Relaxed structures: amorphous C65B18N17 at 3.642 g/cm³

A learned potential made each cell by melting and quenching, and DFT then relaxed it at 0 K.

A cell of the glass, at a fixed density (B19C66N17), relaxed in r2SCAN+rVV10:
102
Lattice="8.2604 0 0 0 8.2604 0 0 0 8.2604" pbc="T T T"
C 1.578 2.87 0.018
C 4.776 5.388 0.081
B 0.063 0.839 0.207
C 6.205 2.266 0.158
C 6.096 7.242 0.437
C 4.345 4.089 0.478
C 2.773 2.106 0.601
C 7.653 4.492 0.562
B 2.41 5.794 0.632
B 5.071 0.207 0.8
C 0.766 3.638 0.935
B 8.207 5.925 0.863
N 1.185 0.184 1.043
C 5.536 3.262 1.02
C 3.487 8.061 1.016
C 7.422 1.687 1.128
C 7.343 7.174 1.102
N 5.332 6.057 1.214
C 2.484 0.863 1.31
C 1.76 4.635 1.501
C 6.641 4.124 1.598
C 2.931 6.812 1.724
C 3.415 2.687 1.837
C 0.133 2.634 1.87
B 3.174 4.223 1.927
B 4.382 6.888 1.905
C 5.336 1.03 2.096
C 4.868 2.429 2.052
C 0.719 5.448 2.175
C 6.776 0.94 2.258
C 5.941 5.176 2.301
C 7.272 7.812 2.411
B 0.608 8.082 2.427
N 2.702 1.718 2.584
C 7.483 3.506 2.647
B 1.291 2.205 2.934
C 2.235 6.99 2.926
C 0.965 6.609 2.996
C 0.22 4.495 3.158
C 4.867 7.299 3.236
C 4.758 0.49 3.353
C 5.11 2.989 3.387
B 4.9 4.508 3.392
N 3.513 5.039 3.397
C 6.315 7.115 3.516
N 1.017 0.874 3.606
C 3.492 1.224 3.727
N 6.936 1.482 3.72
C 6.607 2.907 3.695
C 6.589 5.709 3.652
N 1.308 3.582 3.785
B 3.93 6.487 4.135
C 7.961 5.34 4.21
N 2.639 7.287 4.217
C 5.832 0.819 4.408
C 8.158 0.985 4.433
B 2.642 4.416 4.41
C 0.414 6.628 4.375
B 2.422 0.48 4.471
C 4.155 2.33 4.453
C 5.786 4.89 4.622
C 6.376 7.793 4.834
C 6.61 3.684 4.958
C 7.827 7.857 4.975
C 0.783 3.325 5.113
C 3.349 3.286 5.228
C 1.641 6.693 5.218
C 7.912 4.345 5.296
N 5.186 1.625 5.428
N 0.169 1.973 5.412
N 4.34 6.453 5.609
C 2.187 5.455 5.696
B 5.09 5.101 5.948
C 2.276 0.548 5.964
B 5.761 2.923 6.011
C 2.053 3.042 5.974
B 5.482 7.458 6.097
N 4.383 3.754 6.223
B 1.468 1.709 6.297
C 1.409 7.691 6.345
C 3.359 5.946 6.39
C 8.187 7.757 6.393
C 4.886 0.612 6.548
C 8.016 5.012 6.587
B 7.809 1.897 6.777
C 7.634 6.463 6.809
C 3.438 0.627 6.899
B 1.308 5.058 6.995
N 7.519 0.486 7.157
N 6.702 2.915 7.205
C 2.189 3.751 7.275
N 5.805 5.295 7.307
C 6.281 6.672 7.277
C 3.7 3.46 7.492
C 7.092 4.347 7.508
N 0.811 1.898 7.626
C 3.714 1.935 7.761
C 3.559 6.155 7.807
C 5.113 1.292 7.934
B 1.659 7.45 7.891
C 3.198 7.704 7.9
N 1.149 6.114 8.127

A cell of the glass, at a fixed density (B17C64N17), relaxed in r2SCAN+rVV10:
98
Lattice="8.1575 0 0 0 8.1575 0 0 0 8.1575" pbc="T T T"
C 6.894 4.198 0.006
B 1.754 0.434 0.131
C 4.855 5.745 0.233
C 5.426 7.149 0.152
C 0.286 6.385 0.484
C 3.229 2.645 0.728
C 5.611 2.286 0.757
C 1.345 4.237 0.847
C 2.665 6.382 1.045
N 1.46 7.187 0.954
N 2.658 1.255 1.098
C 6.481 3.476 1.2
B 3.913 0.424 1.319
C 2.221 5.173 1.692
B 4.794 5.274 1.692
B 6.295 7.365 1.655
C 7.601 6.456 1.773
C 5.164 1.365 1.92
C 7.592 2.779 1.897
N 0.651 3.57 1.873
N 3.543 7.21 1.916
C 7.665 1.367 1.968
C 3.538 3.159 2.103
C 3.505 4.625 2.227
C 6.423 0.641 2.275
B 6.058 4.506 2.287
C 4.954 6.682 2.26
C 0.737 6.892 2.419
C 7.31 5.238 2.484
B 2.116 1.284 2.557
C 0.592 1.002 2.709
C 1.396 5.629 2.83
C 0.362 4.562 2.925
B 4.704 2.481 2.994
B 2.482 2.899 3.095
N 5.852 3.424 3.304
C 3.18 7.154 3.364
C 7.127 2.831 3.493
C 0.524 7.925 3.488
C 2.743 0.328 3.739
B 1.087 2.271 3.656
C 3.362 4.905 3.708
C 4.63 6.83 3.663
C 6.451 0.357 3.775
C 2.366 5.976 3.87
C 0.154 3.558 3.958
N 7.422 7.581 4.037
B 5.759 4.545 4.137
N 2.724 3.756 4.221
C 4.593 5.439 4.276
C 5.146 8.052 4.267
N 6.937 1.731 4.489
C 1.536 0.159 4.572
N 4.399 2.203 4.571
B 3.886 0.806 4.664
C 1.286 1.564 4.962
N 0.224 5.794 4.97
B 7.935 4.407 5.188
C 3.329 3.099 5.254
C 1.635 6.039 5.266
C 7.561 6.892 5.28
B 5.705 1.996 5.373
C 6.467 4.362 5.444
C 8.128 1.778 5.556
C 4.486 5.471 5.719
B 5.282 7.627 5.71
N 6.344 6.631 5.843
C 1.569 7.459 5.813
C 2.362 2.109 5.92
N 4.051 6.79 6.007
C 3.242 0.964 6.238
C 6.007 3.179 6.206
N 3.871 4.161 6.242
C 5.885 5.399 6.224
N 1.792 5.039 6.258
C 0.211 7.577 6.344
C 5.558 0.833 6.377
C 0.114 3.044 6.469
C 0.616 4.472 6.639
C 8.032 0.81 6.67
N 2.443 8.014 6.866
C 4.898 3.614 7.077
C 4.392 1.154 7.202
B 1.503 2.517 7.179
B 2.815 4.67 7.225
C 3.506 7.141 7.217
C 6.69 0.756 7.279
C 7.043 3.011 7.258
C 5.656 4.844 7.591
C 7.841 6.972 7.583
N 0.783 1.297 7.703
C 6.624 7.579 7.897
C 4.46 2.481 7.997
B 0.143 4.892 8.046
C 3.381 5.939 7.993
N 6.717 1.865 8.092
C 2.243 3.466 8.134
C 4.331 8.085 8.076

A cell of the glass, at a fixed density (B19C66N17), relaxed in r2SCAN+rVV10:
102
Lattice="8.2604 0 0 0 8.2604 0 0 0 8.2604" pbc="T T T"
C 7.128 4.046 0.163
C 6.876 7.115 0.226
C 1.565 5.333 0.255
C 2.882 2.231 0.459
N 0.327 1.167 0.586
C 4.685 3.977 0.652
C 5.229 5.386 0.681
C 4.031 6.227 0.703
C 8.21 6.839 0.701
B 5.371 0.635 0.837
N 6.23 1.934 0.906
N 1.927 3.165 0.906
C 0.574 8.111 1.143
N 6.127 7.721 1.186
C 2.08 8.063 1.207
C 7.35 4.651 1.464
C 2.895 1.067 1.653
C 1.553 5.522 1.732
N 4.554 3.401 1.764
C 0.083 5.818 1.781
C 4.254 0.488 1.887
C 0.145 1.763 1.861
C 1.023 2.923 2.018
C 6.042 5.14 1.996
C 6.931 2.189 2.054
N 3.736 6.383 2.086
C 2.306 6.832 2.09
B 7.884 3.526 2.257
B 2.549 4.327 2.374
B 0.084 0.372 2.496
C 6.034 7.399 2.521
C 5.127 4.23 2.733
C 4.513 7.441 2.748
N 4.833 1.298 2.813
C 3.825 5.09 2.904
C 2.637 1.681 3.016
C 2.024 3.052 3.089
C 6.451 6.111 3.061
N 7.894 6.181 3.118
N 6.918 0.112 3.175
B 6.217 1.441 3.211
C 2.028 7.222 3.449
C 3.922 1.805 3.502
N 0.915 8.135 3.564
C 7.634 3.645 3.753
B 2.143 0.492 3.945
B 6.074 3.593 3.929
B 8.211 5.063 4.048
B 7.936 7.603 3.975
C 4.423 6.97 4.199
N 0.23 2.601 4.315
C 3.755 5.619 4.262
N 5.823 2.232 4.436
C 1.516 3.309 4.433
N 1.264 4.858 4.624
B 2.251 6.145 4.595
C 4.419 2.081 4.722
B 6.417 5.694 4.666
N 5.786 4.464 5.086
C 4.33 4.582 5.253
C 2.509 0.361 5.386
C 4.953 7.527 5.365
C 7.568 7.63 5.414
B 4.001 0.682 5.503
C 3.834 3.126 5.522
C 6.211 0.111 5.56
B 6.512 1.728 5.614
C 7.981 2.194 5.57
C 7.399 6.248 5.621
C 2.326 2.915 5.706
C 2.244 7.126 5.82
B 0.744 4.605 6.035
C 1.976 1.486 6.216
C 7.917 3.504 6.199
C 6.49 3.966 6.273
C 0.51 1.314 6.45
N 4.241 5.16 6.47
C 0.067 8.176 6.553
C 2.005 4 6.743
B 4.864 6.476 6.67
C 4.457 2.677 6.844
C 5.918 2.709 6.815
C 8.023 5.611 6.768
C 6.111 0.215 6.946
C 4.076 1.267 6.947
B 1.256 7.326 7
C 2.872 6.92 7.109
C 3.261 4.603 7.25
C 6.838 4.947 7.322
N 2.721 1.271 7.5
N 7.208 8.137 7.524
C 4.945 0.422 7.696
B 0.009 3.29 7.696
C 0.282 1.827 7.771
C 6.011 6.007 7.819
C 0.614 6.228 7.8
B 4.105 7.411 7.945
C 3.856 3.35 7.975
B 2.482 8.116 8.005
C 1.367 3.921 8.099
C 2.895 5.72 8.064
C 6.434 2.795 8.203

A cell of the glass, at a fixed density (B17C64N17), relaxed in r2SCAN+rVV10:
98
Lattice="8.1575 0 0 0 8.1575 0 0 0 8.1575" pbc="T T T"
B 4.686 7.334 0.034
C 4.184 2.378 0.073
C 5.839 5.122 0.054
C 6.48 2.689 0.205
C 2.302 6.655 0.385
C 3.564 1.139 0.49
C 1.089 1.202 0.721
C 6.903 1.325 0.718
C 0.685 4.788 0.686
N 5.25 6.154 0.769
C 5.972 3.833 0.993
C 1.227 7.672 0.958
C 4.586 0.208 1.135
C 0.966 3.439 1.097
C 8.083 7.005 1.057
C 4.586 3.246 1.286
C 3.416 4.114 1.289
C 2.4 1.641 1.358
N 5.914 0.644 1.599
N 8.12 1.441 1.586
C 2.313 3.139 1.658
C 0.283 5.704 1.703
C 3.022 6.609 1.758
C 7.069 7.661 2.015
C 5.25 6.329 2.159
C 4.205 7.406 2.212
C 1.986 7.606 2.226
B 8.123 2.952 2.252
C 6.747 3.918 2.328
C 3.332 5.194 2.285
C 2.439 0.805 2.492
C 7.805 0.565 2.675
C 4.761 2.624 2.681
B 7.35 5.285 2.743
C 6.472 6.643 2.824
N 4.661 5.199 2.888
C 5.675 1.361 2.951
C 2.322 3.285 3.129
B 1.103 5.623 3.089
C 5.565 3.755 3.206
C 2.406 4.787 3.325
N 7.005 1.504 3.351
N 1.499 7.074 3.406
C 1.005 2.782 3.492
C 3.537 2.518 3.62
C 3.922 7.984 3.622
C 3.004 1.141 3.694
B 0.518 8.049 3.806
N 0.073 5.078 4.016
C 5.163 0.5 4.085
C 0.854 1.574 4.247
B 6.151 7.319 4.179
C 4.544 5.259 4.36
B 2.652 7.425 4.403
B 0.509 3.751 4.65
C 2.998 5.278 4.553
C 7.623 1.627 4.656
C 5.171 3.907 4.66
N 7.66 7.43 4.661
B 1.969 0.873 4.943
C 4.127 2.845 4.965
C 5.53 6.225 5.041
N 7.573 2.898 5.108
B 7.99 6.023 5.076
B 7.237 0.36 5.42
C 4.8 1.512 5.377
C 2.474 6.298 5.427
N 6.799 5.527 5.809
C 1.608 3.823 5.868
B 6.001 4.232 5.916
C 1.076 6.173 6.002
B 3.242 3.627 6.061
N 4.135 0.515 6.173
C 6.85 2.977 6.227
C 4.911 6.486 6.269
N 1.833 1.093 6.443
C 5.876 1.838 6.367
C 3.46 6.285 6.48
C 6.378 0.46 6.599
C 1.135 4.926 6.75
C 5.185 7.829 6.809
B 1.797 2.536 6.89
N 3.701 4.908 6.863
C 5.094 5.023 6.946
N 0.631 7.183 6.892
B 0.653 0.399 6.995
B 3.079 0.483 7.194
N 3.116 2.984 7.444
C 7.031 5.664 7.375
C 7.607 3.138 7.507
N 5.365 2.353 7.558
C 8.047 4.607 7.572
C 3.209 7.16 7.591
C 7.314 0.399 7.679
C 7.658 6.982 7.779
C 0.765 2.558 8.023
B 3.024 4.387 8.041
N 1.839 5.287 8.099

A cell of the glass, at a fixed density (B19C66N17), relaxed in r2SCAN+rVV10:
102
Lattice="8.2604 0 0 0 8.2604 0 0 0 8.2604" pbc="T T T"
C 5.633 0.748 0.001
B 8.06 7.687 0.001
C 3.149 0.473 0.129
C 4.233 6.394 0.328
C 1.087 6.94 0.441
C 4.334 1.399 0.478
C 5.663 6.587 0.546
C 4.385 3.896 0.665
B 0.739 1.316 0.832
N 1.912 4.747 0.823
B 0.555 5.471 0.801
N 5.836 3.739 0.86
B 1.737 3.182 0.981
C 5.83 7.981 0.998
C 2.149 0.578 1.159
B 7.352 2.114 1.211
N 0.321 2.972 1.228
C 7.252 7.909 1.391
N 3.374 6.436 1.512
N 1.61 7.606 1.546
C 7.969 0.824 1.837
C 6.211 5.911 1.799
C 6.274 2.859 1.935
C 4.357 1.202 1.95
C 2.717 5.273 1.956
N 7.898 5.333 1.976
C 4.916 8.099 2.146
B 3.92 4.277 2.188
C 2.932 1.079 2.304
B 0.133 3.948 2.421
B 2.299 2.429 2.51
C 6.901 7.07 2.539
C 3.846 7.166 2.549
C 5.331 2.029 2.712
C 5.219 5.138 2.727
C 7.026 3.451 3.037
C 1.405 7.802 3.013
C 7.869 6.179 3.139
C 0.404 0.678 3.156
C 2.887 8.178 3.221
N 3.41 3.242 3.313
C 2 5.529 3.288
C 5.852 7.892 3.26
C 1.008 1.988 3.511
N 6.101 0.999 3.562
C 1.243 4.322 3.6
N 4.472 6.132 3.555
C 0.973 6.588 3.638
C 6.141 4.46 3.699
C 4.666 2.633 3.9
C 7.89 2.661 3.925
B 7.494 1.02 4.106
C 7.134 5.409 4.222
C 2.356 3.509 4.29
C 3.562 0.388 4.425
B 3.161 5.661 4.376
C 5.289 7.037 4.375
B 4.983 1.247 4.582
C 5.376 3.639 4.719
B 0.15 4.642 4.717
C 1.788 2.237 4.777
C 6.415 6.383 5.071
C 0.781 6.711 5.143
C 4.113 7.558 5.245
C 2.692 1.185 5.266
C 7.917 3.155 5.252
N 2.985 4.316 5.306
N 3.113 6.631 5.391
N 7.448 0.563 5.493
B 7.644 7.313 5.616
B 6.535 3.382 5.846
C 4.308 3.873 5.793
C 6.058 0.936 5.93
C 0.774 2.544 5.94
C 0.802 5.338 5.876
B 1.916 7.176 6.112
N 1.745 0.466 6.277
C 5.807 5.838 6.292
B 0.345 1.104 6.375
C 3.645 1.353 6.387
C 1.971 4.603 6.456
C 6.013 2.198 6.618
C 4.216 8.151 6.587
C 4.477 2.558 6.723
C 4.768 4.911 6.681
C 6.205 4.541 6.812
C 1.592 3.28 6.86
C 5.572 0.022 6.98
B 8.071 5.549 6.966
N 7.611 6.926 7.09
C 2.554 1.213 7.319
B 6.146 6.871 7.313
C 2.163 6.712 7.608
C 2.533 5.237 7.731
N 8.173 0.941 7.801
C 2.368 2.594 7.828
C 3.486 7.45 7.766
C 4.014 5.077 7.96
N 6.799 1.668 8.066
C 3.922 2.738 8.125
N 8.075 4.688 8.068
B 6.724 4.283 8.168
